Relaxed point defects in CuPSe (Pbcn)

Each is one defect in a periodic cell, named by the atoms that it adds and removes. Nearby atoms may have rearranged, and its site needn't be the most stable one. Unless it was free, the lattice is the bulk crystal's, which may come from another functional.

P in place of one Cu atom (Cu31P33Se32, charge +2), loosely relaxed in r2SCAN:
96
Lattice="0 12.9938 0 -11.5927 6.4969 0 0 6.4969 12.3149" pbc="T T T"
Se -2.075 4.556 0.135
Se -3.924 7.794 0.235
Se -1.87 10.972 0.213
Se -3.937 14.281 0.235
P -5.662 10.821 0.35
P -0.14 0.967 0.369
P -5.72 4.287 0.371
P -0.091 7.507 0.44
Cu -7.565 13.961 0.41
Cu -7.57 7.566 0.453
Cu -9.804 17.246 0.454
P -11.05 10.193 1.224
Cu -1.644 4.289 2.518
Cu -3.988 7.522 2.644
Cu -1.76 10.801 2.617
Cu -4.004 14.043 2.639
P -5.855 10.768 2.658
P -11.457 14.096 2.738
P -5.885 17.288 2.679
P -11.489 20.518 2.668
Se -7.666 7.795 2.846
Se -7.672 14.311 2.816
Se -9.692 17.541 2.843
Se -9.681 11.128 2.892
Se -3.853 5.199 3.283
Se -1.87 8.492 3.329
Se -3.877 11.725 3.304
Se -1.871 14.969 3.303
Cu -9.83 8.747 3.483
P -5.649 8.71 3.462
P -0.093 11.948 3.465
Cu -7.419 12.039 3.536
P -5.666 15.221 3.468
Cu -7.547 18.465 3.514
P -0.132 5.558 3.559
Cu -9.781 15.232 3.554
Cu -4.005 5.451 5.681
Cu -1.776 8.71 5.737
Cu -4.014 11.955 5.694
Cu -1.78 15.199 5.708
P -5.909 8.702 5.76
P -11.478 11.965 5.845
P -5.911 15.216 5.777
P -11.456 18.452 5.763
Se -7.665 11.748 5.905
Se -9.694 14.96 5.947
Se -7.656 18.217 5.916
Se -9.706 21.464 5.891
Se -1.889 4.519 6.386
Se -3.925 7.779 6.385
Se -1.876 11.045 6.372
Se -3.929 14.284 6.38
P -5.678 10.788 6.518
P -0.104 14.028 6.514
P -5.673 17.299 6.543
P -0.106 7.56 6.576
Cu -9.794 10.788 6.605
Cu -9.791 17.29 6.592
Cu -7.574 20.547 6.607
Cu -7.568 14.073 6.656
Cu -4.012 7.537 8.79
P -5.942 10.769 8.817
Cu -1.802 10.768 8.76
Cu -4.015 14.051 8.786
Cu -1.784 17.27 8.785
P -11.462 20.497 8.844
P -11.46 14.024 8.879
P -5.926 17.289 8.854
Se -9.722 10.992 9.009
Se -9.704 17.518 9
Se -7.684 20.749 9
Se -7.69 14.272 9.05
Se -3.939 11.724 9.408
Se -1.858 14.938 9.447
Se -3.906 18.213 9.448
Se -1.866 8.454 9.474
P -0.12 5.438 9.614
P -5.681 8.711 9.606
P -0.118 11.909 9.56
P -5.67 15.223 9.622
Cu -7.597 11.941 9.661
Cu -9.811 15.23 9.726
Cu -9.808 21.663 9.692
Cu -7.574 18.447 9.753
Cu -4.162 12.022 11.767
Cu -1.744 15.141 11.847
Cu -3.974 18.45 11.837
Cu -1.774 8.703 11.87
P -5.892 15.23 11.92
P -5.935 21.685 11.909
P -11.463 24.89 11.905
P -0.004 11.905 11.977
Se -7.699 11.725 12.076
Se -9.709 15.027 12.129
Se -7.701 18.109 12.14
Se -9.7 21.418 12.095

P in place of one Cu atom (Cu31P33Se32, charge -2), loosely relaxed in r2SCAN:
96
Lattice="0 12.9938 0 -11.5927 6.4969 0 0 6.4969 12.3149" pbc="T T T"
Se -3.902 7.749 0.201
Se -1.84 10.824 0.157
Se -3.894 14.206 0.218
Se -1.971 4.499 0.318
P -5.638 10.8 0.332
P -0.067 1.138 0.386
P -5.635 4.244 0.362
P -0.014 7.222 0.437
Cu -7.516 7.541 0.449
Cu -7.568 13.995 0.375
Cu -9.848 17.209 0.433
P -10.294 10.126 1.21
Cu -4 7.572 2.611
P -5.915 10.778 2.648
Cu -1.781 10.828 2.556
Cu -4.009 14.04 2.623
P -11.417 20.575 2.632
Cu -1.811 4.323 2.707
P -11.456 14.016 2.71
P -5.916 17.272 2.663
Se -7.656 7.772 2.813
Se -7.676 14.31 2.802
Se -9.742 17.523 2.832
Se -9.774 11.097 3.213
Se -1.849 14.963 3.244
Se -3.947 5.26 3.325
Se -1.859 8.501 3.252
Se -3.915 11.72 3.287
P -0.14 11.992 3.427
P -5.653 8.741 3.458
Cu -7.504 12.026 3.519
Cu -9.811 15.206 3.536
P -5.663 15.224 3.455
Cu -7.594 18.435 3.487
P -0.222 5.522 3.613
Cu -9.738 8.597 3.59
Cu -1.793 8.741 5.65
Cu -1.808 15.26 5.622
Cu -4.036 5.487 5.712
Cu -4.021 11.966 5.68
P -11.478 18.513 5.704
P -5.926 8.725 5.763
P -5.918 15.229 5.757
Se -7.661 11.75 5.934
P -11.533 12.023 5.869
Se -9.739 15.012 5.938
Se -7.676 18.223 5.905
Se -9.68 21.522 5.959
Se -1.876 11.067 6.327
Se -1.931 4.547 6.42
Se -3.928 7.821 6.378
P -0.134 14.117 6.441
Se -3.925 14.31 6.357
P -5.673 10.81 6.542
P -5.688 17.311 6.541
P -0.167 7.597 6.572
Cu -7.593 14.089 6.596
Cu -9.843 17.36 6.622
Cu -7.569 20.545 6.62
Cu -9.837 10.859 6.66
Cu -1.721 10.889 8.718
P -11.49 20.535 8.689
Cu -3.973 7.594 8.8
P -11.474 14.107 8.837
Cu -3.968 14.097 8.781
Cu -1.781 17.365 8.81
P -5.917 10.815 8.851
P -5.938 17.316 8.851
Se -7.655 14.314 8.988
Se -9.782 17.669 9.005
Se -7.67 20.801 9.009
Se -9.741 11.056 9.053
Se -3.883 11.756 9.402
Se -1.834 15.03 9.414
Se -1.862 8.573 9.455
Cu -9.795 15.372 9.546
Se -3.921 18.269 9.454
P -5.652 8.75 9.616
P -5.644 15.253 9.602
Cu -9.849 21.689 9.634
P -0.134 5.531 9.672
Cu -7.586 11.984 9.686
P -0.184 12.151 9.656
Cu -7.591 18.481 9.712
Se -9.638 14.3 11.681
Cu -4.017 11.926 11.792
Cu -1.638 14.93 11.829
Cu -1.798 8.716 11.86
P -5.879 15.203 11.903
Cu -3.912 18.374 11.859
P -5.878 21.652 11.916
P -11.499 24.967 11.954
Se -7.634 11.637 12.099
Se -7.63 18.143 12.097
Se -9.728 21.368 12.06
P -11.334 18.012 12.221

P in place of one Cu atom (Cu31P33Se32, charge -4), loosely relaxed in r2SCAN:
96
Lattice="0 12.9938 0 -11.5927 6.4969 0 0 6.4969 12.3149" pbc="T T T"
Se -1.855 10.915 0.122
Se -1.915 4.536 0.237
Se -3.922 7.739 0.219
Se -3.906 14.243 0.215
P -5.649 10.795 0.346
P -0.074 1.12 0.41
P -5.664 4.24 0.369
Cu -7.6 13.966 0.405
Cu -9.845 17.253 0.447
Cu -7.522 7.548 0.457
P -0.096 7.345 0.55
P -10.552 10.288 1.486
Cu -1.024 4.052 2.516
Cu -1.757 10.977 2.494
P -5.83 10.756 2.643
Cu -4.012 14.073 2.621
Cu -3.941 7.512 2.677
P -5.966 17.287 2.664
P -11.372 20.574 2.682
P -0.029 7.488 2.814
Se -7.635 7.727 2.816
Se -7.687 14.246 2.841
Se -9.741 17.44 2.856
Se -3.925 5.155 3.247
Se -1.919 8.746 3.203
Se -9.564 11.098 3.303
Se -3.861 11.764 3.282
Se -1.822 14.915 3.285
P -5.618 8.694 3.449
P -0.096 12.003 3.433
P -5.696 15.229 3.435
Cu -7.419 11.939 3.459
Cu -7.647 18.414 3.499
Cu -9.678 8.665 3.569
Cu -9.874 15.099 3.574
P -1.044 5.814 3.828
Cu -4.012 5.431 5.634
Cu -1.808 8.7 5.621
P -5.923 8.707 5.749
Cu -4.012 11.943 5.677
P -11.577 11.96 5.711
P -5.933 15.231 5.74
Cu -1.82 15.24 5.668
P -11.474 18.486 5.709
Se -7.625 11.765 5.914
Se -7.686 18.222 5.917
Se -9.762 14.983 5.972
Se -9.689 21.477 5.964
Se -1.873 11.034 6.31
Se -3.937 7.775 6.369
Se -3.95 14.285 6.355
P -5.67 10.794 6.537
Cu -9.835 10.85 6.529
P -0.142 14.09 6.465
P -5.682 17.312 6.518
Se -1.945 17.494 6.499
P -0.195 7.524 6.552
Cu -7.598 14.093 6.599
Cu -9.845 17.327 6.629
Cu -7.567 20.547 6.644
Cu -1.771 10.859 8.691
P -11.501 20.508 8.713
Cu -3.998 7.599 8.785
P -5.941 10.794 8.834
P -11.489 14.086 8.807
Cu -3.99 14.09 8.78
P -5.956 17.306 8.848
Cu -1.789 17.336 8.878
Se -9.762 11.039 8.979
Se -7.673 14.301 8.995
Se -9.807 17.638 9.013
Se -7.697 20.781 9.035
Se -3.915 11.746 9.401
Se -1.855 14.998 9.449
Se -1.873 8.545 9.451
Se -3.947 18.27 9.457
P -5.675 8.738 9.628
P -0.225 12.111 9.622
P -5.66 15.247 9.607
Cu -9.822 15.334 9.558
P -0.123 5.529 9.658
Cu -7.616 11.956 9.663
Cu -9.878 21.675 9.677
Cu -7.615 18.449 9.751
Se -9.654 14.358 11.729
Cu -4.02 11.903 11.804
Cu -1.776 8.735 11.857
Cu -1.704 15.009 11.876
P -5.885 15.205 11.912
Cu -3.958 18.416 11.857
P -5.921 21.644 11.93
P -11.47 25.009 11.94
Se -7.649 11.664 12.078
Se -7.693 18.089 12.138
Se -9.756 21.409 12.115
P -11.271 18.215 12.271

P in place of one Cu atom (Cu31P33Se32, charge +1, atomic moments summing to 0.6 μB), loosely relaxed in r2SCAN:
96
Lattice="0 12.9938 0 -11.5927 6.4969 0 0 6.4969 12.3149" pbc="T T T"
Se -2.004 4.577 0.121
Se -3.926 7.792 0.228
Se -1.868 10.979 0.214
Se -3.933 14.288 0.228
P -5.666 10.819 0.347
P -0.132 1.003 0.382
P -5.698 4.29 0.363
P -0.088 7.48 0.425
Cu -7.581 7.563 0.444
Cu -7.578 13.969 0.397
Cu -9.811 17.261 0.454
P -11.088 10.129 1.326
Cu -1.643 4.279 2.521
Cu -3.986 7.521 2.639
Cu -1.761 10.792 2.619
Cu -4.007 14.036 2.634
P -5.863 10.765 2.655
P -11.451 14.077 2.708
P -5.881 17.282 2.671
P -11.466 20.53 2.668
Se -7.651 7.782 2.841
Se -7.669 14.305 2.811
Se -9.701 17.538 2.846
Se -9.686 11.079 2.976
Se -3.849 5.196 3.277
Se -1.862 8.477 3.315
Se -3.881 11.72 3.296
Se -1.872 14.958 3.304
Cu -9.785 8.674 3.541
P -5.642 8.712 3.462
Cu -7.428 12.032 3.534
P -0.107 11.951 3.472
Cu -9.786 15.225 3.539
P -5.663 15.217 3.467
Cu -7.548 18.452 3.51
P -0.123 5.547 3.567
Cu -4.004 5.445 5.676
Cu -1.778 8.698 5.72
Cu -4.019 11.957 5.687
Cu -1.788 15.206 5.697
P -5.911 8.699 5.762
P -5.915 15.211 5.778
P -11.464 18.455 5.756
Se -7.661 11.746 5.913
P -11.481 11.969 5.855
Se -9.702 14.964 5.938
Se -7.656 18.212 5.913
Se -9.7 21.468 5.931
Se -1.883 11.033 6.336
Se -1.89 4.521 6.397
Se -3.926 7.775 6.383
Se -3.929 14.285 6.38
P -5.674 10.786 6.52
P -0.119 14.04 6.509
P -5.672 17.296 6.54
P -0.111 7.562 6.579
Cu -9.796 10.797 6.617
Cu -9.802 17.296 6.597
Cu -7.57 20.54 6.612
Cu -7.576 14.074 6.654
Cu -1.806 10.776 8.716
Cu -4.012 7.543 8.792
P -5.943 10.773 8.821
Cu -4.014 14.056 8.79
Cu -1.788 17.284 8.795
P -11.476 20.511 8.802
P -11.462 14.039 8.885
P -5.937 17.29 8.852
Se -9.727 11.003 9.019
Se -7.698 14.281 9.047
Se -9.739 17.54 8.995
Se -7.683 20.752 9.004
Se -3.932 11.723 9.397
Se -1.863 14.957 9.448
Se -1.87 8.474 9.463
P -0.161 11.961 9.538
Se -3.918 18.221 9.452
P -0.125 5.454 9.624
P -5.681 8.715 9.608
P -5.675 15.225 9.621
Cu -7.596 11.949 9.662
Cu -9.819 15.25 9.729
Cu -7.592 18.443 9.75
Cu -9.819 21.663 9.679
Cu -4.12 12.01 11.762
Cu -3.976 18.451 11.844
Cu -1.775 8.715 11.865
Cu -1.742 15.135 11.855
P -5.9 15.225 11.92
P -5.934 21.687 11.911
P -11.468 24.913 11.912
P -11.467 18.366 11.97
Se -7.687 11.72 12.078
Se -9.71 15.045 12.135
Se -7.707 18.106 12.142
Se -9.711 21.434 12.086

P in place of one Cu atom (Cu31P33Se32, charge -1, atomic moments summing to 0.6 μB), loosely relaxed in r2SCAN:
96
Lattice="0 12.9938 0 -11.5927 6.4969 0 0 6.4969 12.3149" pbc="T T T"
Se -3.919 7.729 0.205
Se -1.861 10.85 0.178
Se -3.903 14.212 0.221
P -0.094 1.008 0.348
Se -1.999 4.488 0.269
P -5.605 10.801 0.335
P -5.654 4.242 0.368
Cu -7.552 13.963 0.411
Cu -9.818 17.195 0.44
P -0.055 7.346 0.481
Cu -7.515 7.542 0.46
P -10.304 10.28 1.07
Cu -4.005 7.572 2.616
P -5.902 10.797 2.649
Cu -1.762 10.851 2.575
Cu -4.004 14.055 2.629
P -11.444 20.578 2.625
Cu -1.817 4.343 2.669
P -5.922 17.293 2.67
Se -7.674 7.815 2.819
P -11.49 14.068 2.753
Se -7.675 14.337 2.824
Se -9.726 17.533 2.832
Se -9.76 11.172 3.076
Se -3.942 5.262 3.323
Se -1.889 8.538 3.289
Se -3.903 11.734 3.291
Se -1.853 14.991 3.258
P -5.656 8.751 3.45
P -0.11 12.012 3.438
Cu -9.783 8.712 3.528
Cu -7.486 12.049 3.527
P -5.659 15.242 3.457
Cu -7.593 18.472 3.491
P -0.235 5.546 3.6
Cu -9.816 15.227 3.563
Cu -1.792 15.24 5.642
Cu -4.026 5.479 5.71
Cu -1.795 8.749 5.684
Cu -4.027 11.975 5.678
P -11.46 18.502 5.734
P -5.915 8.729 5.752
P -5.91 15.238 5.756
Se -7.663 11.753 5.925
P -11.517 12.008 5.852
Se -7.663 18.24 5.908
Se -9.692 21.517 5.916
Se -9.727 14.996 5.956
Se -1.879 11.08 6.333
Se -1.918 4.54 6.41
Se -3.929 7.813 6.383
Se -3.924 14.31 6.365
P -5.677 10.806 6.535
P -0.119 14.093 6.467
P -5.685 17.313 6.547
P -0.161 7.584 6.561
Cu -7.576 14.089 6.603
Cu -9.812 17.344 6.618
Cu -7.573 20.57 6.614
Cu -9.827 10.842 6.651
Cu -1.765 10.837 8.724
P -11.462 20.501 8.75
Cu -3.979 7.566 8.799
P -5.924 10.796 8.842
P -11.483 14.064 8.83
Cu -3.969 14.081 8.782
Cu -1.773 17.298 8.798
P -5.932 17.308 8.855
Se -9.736 11.023 9.043
Se -7.645 14.291 8.993
Se -9.731 17.595 9.012
Se -7.673 20.797 9.008
Se -3.906 11.745 9.405
Se -1.826 14.972 9.443
Se -3.903 18.237 9.438
Se -1.863 8.531 9.462
P -0.131 5.485 9.649
P -5.653 8.73 9.615
P -0.143 12.033 9.597
P -5.641 15.242 9.605
Cu -9.796 15.296 9.554
Cu -7.587 11.962 9.68
Cu -7.572 18.488 9.722
Cu -9.83 21.672 9.677
Se -9.655 14.314 11.724
Cu -4.042 11.919 11.789
Cu -3.909 18.398 11.83
Cu -1.777 8.684 11.867
Cu -1.689 14.989 11.853
P -5.878 15.208 11.908
P -5.889 21.648 11.921
P -11.495 24.891 11.943
Se -7.639 11.65 12.095
Se -7.6 18.135 12.094
Se -9.707 21.357 12.094
P -11.442 18.19 12.212

P in place of one Cu atom (Cu31P33Se32, charge -3, atomic moments summing to 0.6 μB), loosely relaxed in r2SCAN:
96
Lattice="0 12.9938 0 -11.5927 6.4969 0 0 6.4969 12.3149" pbc="T T T"
P -11.272 11.763 0.044
Se -1.822 10.986 0.106
Se -1.92 4.518 0.161
Se -3.905 7.755 0.204
Se -3.909 14.254 0.204
P -5.668 4.252 0.348
P -5.656 10.784 0.337
P -0.04 1.102 0.359
Cu -7.564 7.512 0.371
Cu -7.592 13.971 0.38
Cu -9.807 17.259 0.436
P -0.108 7.406 0.547
P -11.13 10.506 1.838
Cu -1.747 11.04 2.467
Cu -1.642 4.27 2.63
Cu -3.909 7.563 2.647
P -5.842 10.754 2.63
Cu -4.009 14.054 2.603
P -5.953 17.252 2.649
P -11.37 20.634 2.647
P -0.008 7.57 2.798
Se -7.576 7.669 2.783
Se -7.699 14.287 2.81
Se -9.74 17.494 2.84
Se -1.903 8.812 3.189
Se -9.499 10.919 3.233
Se -3.931 5.189 3.257
Se -3.877 11.749 3.268
Se -1.858 14.916 3.309
P -5.618 8.693 3.442
Cu -7.414 12.009 3.432
P -0.093 12.068 3.409
P -5.684 15.204 3.432
Cu -7.61 18.388 3.511
Cu -9.614 8.538 3.599
Cu -9.857 15.165 3.574
P -1.048 5.978 3.922
Cu -1.782 8.653 5.616
Cu -3.989 5.408 5.673
P -5.919 8.68 5.749
P -11.537 11.938 5.733
Cu -3.998 11.915 5.662
P -5.916 15.196 5.743
Cu -1.802 15.203 5.685
P -11.459 18.478 5.707
Se -7.615 11.74 5.879
Se -7.663 18.186 5.913
Se -9.739 14.956 5.962
Se -9.673 21.428 5.977
Se -1.853 11.009 6.284
Se -3.922 7.759 6.362
Se -3.935 14.251 6.358
Cu -9.799 10.805 6.504
P -5.659 10.767 6.512
P -0.126 14.051 6.49
P -5.667 17.273 6.524
Se -1.909 17.469 6.491
P -0.156 7.501 6.576
Cu -7.585 14.063 6.605
Cu -9.831 17.298 6.6
Cu -7.548 20.5 6.65
Cu -1.746 10.84 8.664
P -11.487 20.478 8.748
Cu -3.983 7.563 8.778
P -5.927 10.768 8.813
Cu -3.989 14.051 8.781
P -5.949 17.276 8.844
P -11.452 14.069 8.856
Cu -1.774 17.306 8.87
Se -9.741 11.009 8.952
Se -7.678 14.276 8.996
Se -9.785 17.568 8.987
Se -7.685 20.749 9.033
Se -1.857 8.52 9.437
Se -3.895 11.711 9.38
Se -1.849 14.967 9.448
Se -3.936 18.236 9.448
P -0.098 5.498 9.633
P -5.664 8.713 9.606
Cu -7.603 11.936 9.624
P -0.183 12.047 9.618
P -5.659 15.213 9.599
Cu -9.802 15.251 9.676
Cu -7.62 18.412 9.734
Cu -9.859 21.658 9.674
Cu -1.756 8.701 11.838
Cu -4.046 11.937 11.774
Cu -3.972 18.423 11.841
Cu -1.702 15.066 11.863
P -5.888 15.188 11.903
P -5.917 21.657 11.906
P -11.415 24.99 11.899
Se -7.66 11.674 12.039
Se -9.649 14.954 12.036
Se -7.695 18.094 12.13
Se -9.749 21.412 12.108

Se in place of one Cu atom (Cu31P32Se33, charge +1), loosely relaxed in r2SCAN:
96
Lattice="0 12.9938 0 -11.5927 6.4969 0 0 6.4969 12.3149" pbc="T T T"
Se -2.086 4.496 0.221
Se -3.913 7.74 0.219
Se -1.862 10.951 0.214
Se -3.925 14.274 0.241
P -0.121 0.966 0.356
P -5.704 4.283 0.376
P -0.114 7.554 0.438
P -5.513 10.807 0.355
Cu -7.534 13.99 0.45
Cu -7.506 7.551 0.467
Cu -9.801 17.235 0.458
Se -10.309 10.525 0.647
Cu -1.803 4.333 2.63
Cu -4.002 7.564 2.632
Cu -1.764 10.845 2.621
Cu -3.988 14.07 2.648
P -5.86 10.798 2.66
P -11.479 14.079 2.738
P -5.921 17.301 2.682
P -11.442 20.554 2.671
Se -7.675 7.821 2.839
Se -7.664 14.324 2.841
Se -9.711 17.543 2.852
Se -9.702 11.137 3.078
Se -3.922 5.252 3.31
Se -1.879 8.52 3.305
Se -3.882 11.755 3.322
Se -1.836 14.997 3.286
P -0.183 5.519 3.519
Cu -9.795 8.748 3.534
P -5.655 8.745 3.462
Cu -7.484 12.021 3.52
P -0.099 11.99 3.472
P -5.658 15.246 3.467
Cu -7.581 18.486 3.516
Cu -9.802 15.228 3.552
Cu -4.019 5.463 5.705
Cu -1.791 8.719 5.705
Cu -4.014 11.955 5.708
Cu -1.776 15.197 5.702
P -5.912 8.709 5.759
P -11.51 11.963 5.806
P -5.913 15.217 5.765
P -11.453 18.457 5.779
Se -7.66 11.723 5.912
Se -9.716 14.966 5.946
Se -7.665 18.212 5.927
Se -9.705 21.465 5.933
Se -1.906 4.519 6.392
Se -3.927 7.792 6.386
Se -1.873 11.043 6.373
Se -3.928 14.29 6.374
P -0.141 7.546 6.536
P -5.673 10.788 6.534
P -0.111 14.031 6.532
P -5.676 17.294 6.544
Cu -9.819 10.808 6.605
Cu -7.574 14.054 6.603
Cu -9.796 17.294 6.646
Cu -7.571 20.545 6.609
Cu -4.008 7.539 8.793
P -5.928 10.767 8.831
Cu -1.798 10.77 8.763
P -11.48 14.013 8.812
Cu -3.999 14.044 8.777
P -5.919 17.282 8.845
Cu -1.779 17.273 8.788
P -11.46 20.503 8.852
Se -9.727 11.001 9.012
Se -7.64 14.251 8.997
Se -7.675 20.772 9.003
Se -9.695 17.538 9.071
Se -3.927 11.722 9.419
Se -1.857 14.947 9.446
Se -3.898 18.217 9.436
Se -1.869 8.457 9.453
Cu -9.78 15.201 9.543
P -0.122 5.446 9.623
P -5.667 8.712 9.619
P -0.139 11.923 9.588
P -5.646 15.224 9.616
Cu -7.587 11.933 9.673
Cu -7.533 18.476 9.733
Cu -9.808 21.666 9.706
Cu -1.78 8.66 11.848
Cu -4.104 11.955 11.795
Cu -1.77 15.139 11.839
Cu -3.882 18.479 11.811
Se -9.678 14.581 11.862
P -5.86 15.23 11.918
P -5.914 21.691 11.921
P -11.476 24.884 11.932
P -0.155 11.979 11.953
Se -7.679 11.703 12.085
Se -7.477 18.177 12.106
Se -9.686 21.4 12.105

Se in place of one Cu atom (Cu31P32Se33, charge -1), relaxed in r2SCAN:
96
Lattice="0 12.9938 0 -11.5927 6.4969 0 0 6.4969 12.3149" pbc="T T T"
Se -3.918 7.714 0.241
Se -1.938 10.879 0.226
Se -3.868 14.254 0.24
Se -2.058 4.564 0.258
P -0.097 0.895 0.389
P -5.677 4.208 0.398
P -0.093 7.504 0.443
P -5.559 10.799 0.398
Cu -7.532 13.914 0.441
Cu -9.829 17.16 0.47
Cu -7.458 7.54 0.555
Cu -1.773 10.847 2.627
Cu -3.987 14.073 2.65
Cu -1.764 4.374 2.661
Cu -3.993 7.569 2.657
P -5.884 10.806 2.7
P -11.463 14.072 2.726
P -5.906 17.276 2.694
P -11.42 20.573 2.659
Se -7.671 7.824 2.887
Se -9.723 11.148 2.855
Se -7.661 14.288 2.855
Se -9.711 17.549 2.853
Se -3.912 5.248 3.33
Se -1.861 8.518 3.318
Se -3.895 11.76 3.34
Se -1.832 15.015 3.256
P -0.109 12.013 3.445
P -0.077 5.502 3.511
Cu -9.803 8.818 3.488
P -5.647 8.752 3.493
Cu -7.572 11.957 3.534
Cu -9.784 15.225 3.542
P -5.663 15.228 3.486
Cu -7.568 18.479 3.495
Cu -4.014 5.471 5.716
Cu -1.781 8.717 5.719
Cu -4.026 11.977 5.721
Cu -1.779 15.231 5.661
P -11.474 18.507 5.733
P -5.91 8.736 5.793
P -11.483 12 5.812
P -5.914 15.225 5.792
Se -7.662 11.742 5.946
Se -7.643 18.247 5.916
Se -9.706 21.516 5.908
Se -9.706 14.982 5.952
Se -1.878 11.058 6.34
Se -1.887 4.544 6.391
Se -3.924 7.803 6.407
Se -3.915 14.314 6.392
P -0.115 14.081 6.502
Cu -9.802 17.332 6.516
P -0.128 7.565 6.581
Cu -9.818 10.84 6.65
P -5.68 10.817 6.571
P -5.672 17.307 6.559
Cu -7.584 20.581 6.631
Cu -7.572 14.075 6.659
Cu -1.808 10.802 8.729
Cu -3.99 7.576 8.818
Cu -3.994 14.072 8.802
Cu -1.783 17.321 8.784
P -11.471 20.559 8.802
P -5.933 10.797 8.875
P -11.452 14.069 8.873
P -5.923 17.298 8.877
Se -9.716 17.676 8.894
Se -7.662 20.762 9.033
Se -9.729 11.034 9.055
Se -7.67 14.323 9.057
Se -1.856 8.504 9.483
Se -3.919 11.743 9.452
P -0.162 12.003 9.521
Se -1.859 14.993 9.456
Se -3.908 18.248 9.465
P -0.134 5.469 9.667
P -5.664 8.729 9.651
Cu -7.587 11.979 9.728
P -5.646 15.241 9.652
Cu -9.841 15.364 9.713
Cu -9.804 21.683 9.687
Cu -7.568 18.444 9.794
Cu -4.111 11.925 11.831
P -0.122 11.943 11.828
Se -9.612 14.052 11.826
Cu -1.681 8.712 11.886
Cu -1.764 15.085 11.863
Cu -3.932 18.459 11.85
P -5.859 15.222 11.966
Se -10.435 16.759 12.019
P -5.887 21.623 11.956
P -11.542 24.799 11.974
Se -7.646 11.636 12.148
Se -9.674 21.355 12.092
Se -7.584 18.074 12.175

Se in place of one Cu atom (Cu31P32Se33, charge -3), relaxed in r2SCAN:
96
Lattice="0 12.9938 0 -11.5927 6.4969 0 0 6.4969 12.3149" pbc="T T T"
Se -1.974 10.907 0.208
Se -3.915 14.269 0.172
Se -3.928 7.68 0.251
P -0.085 0.896 0.381
P -5.769 4.175 0.379
P -5.659 10.78 0.387
Cu -7.636 13.839 0.38
Cu -9.874 17.088 0.436
P -0.191 7.443 0.515
Se -2.334 4.447 0.63
Cu -7.468 7.501 0.554
Cu -1.775 10.838 2.608
Cu -4.018 14.057 2.561
P -11.422 20.552 2.645
Cu -3.984 7.558 2.672
P -5.901 10.793 2.704
P -11.492 14.058 2.75
P -5.925 17.259 2.683
Se -9.756 11.15 2.791
Se -7.659 14.255 2.826
Se -9.721 17.506 2.822
Cu -1.81 4.312 2.93
Se -7.669 7.833 2.881
Se -3.907 11.754 3.327
Se -1.852 14.915 3.272
Se -3.982 5.263 3.444
Se -1.873 8.526 3.37
Cu -9.815 8.827 3.434
P -0.104 12.007 3.422
Cu -7.585 18.486 3.419
P -5.636 8.748 3.501
Cu -7.607 11.921 3.534
Cu -9.774 15.181 3.528
P -5.664 15.215 3.464
P -0.086 5.489 3.568
Cu -3.996 11.991 5.72
Cu -1.774 15.251 5.651
P -11.428 18.533 5.689
Cu -3.996 5.534 5.815
Se -9.657 8.568 5.844
P -5.886 8.755 5.813
Cu -1.747 8.765 5.761
P -11.438 12.021 5.841
P -5.893 15.242 5.789
Se -7.571 18.281 5.837
Se -9.669 14.961 5.93
Se -7.624 11.759 5.955
Se -1.83 11.11 6.348
Se -1.854 4.562 6.405
P -0.065 14.131 6.444
Se -3.897 14.328 6.405
Cu -9.726 17.335 6.364
Se -3.894 7.853 6.461
P -0.099 7.585 6.598
P -5.643 10.831 6.596
P -5.649 17.318 6.574
Cu -7.568 20.595 6.623
Cu -9.776 10.855 6.668
Cu -7.534 14.092 6.685
Cu -1.635 10.854 8.737
Se -9.516 17.586 8.699
P -11.388 20.52 8.682
Cu -3.923 14.061 8.837
Cu -1.725 17.291 8.795
Cu -3.945 7.563 8.889
P -5.867 10.807 8.915
P -11.426 14.089 8.894
P -5.886 17.29 8.908
Se -7.652 20.746 9.023
Se -9.691 11.037 9.066
Se -7.632 14.308 9.076
Se -1.771 14.97 9.443
Se -1.822 8.541 9.512
Se -3.807 11.724 9.485
Se -3.853 18.213 9.471
P -11.483 18.509 9.509
P -0.102 5.48 9.669
P -5.653 8.718 9.66
Cu -7.545 11.977 9.738
P -5.604 15.225 9.657
Cu -9.85 15.419 9.733
Cu -9.788 21.679 9.663
Cu -7.548 18.43 9.786
P -0.704 12.087 11.688
Cu -4.186 11.883 11.847
Se -9.614 14.169 11.848
Cu -1.35 8.977 11.871
Cu -1.795 15.105 11.875
Se -10.847 16.928 11.883
Cu -4.019 18.454 11.871
P -5.868 15.189 11.969
P -5.967 21.573 11.95
P -11.544 24.793 11.965
Se -9.766 21.289 12.077
Se -7.733 11.618 12.155
Se -7.732 17.969 12.165
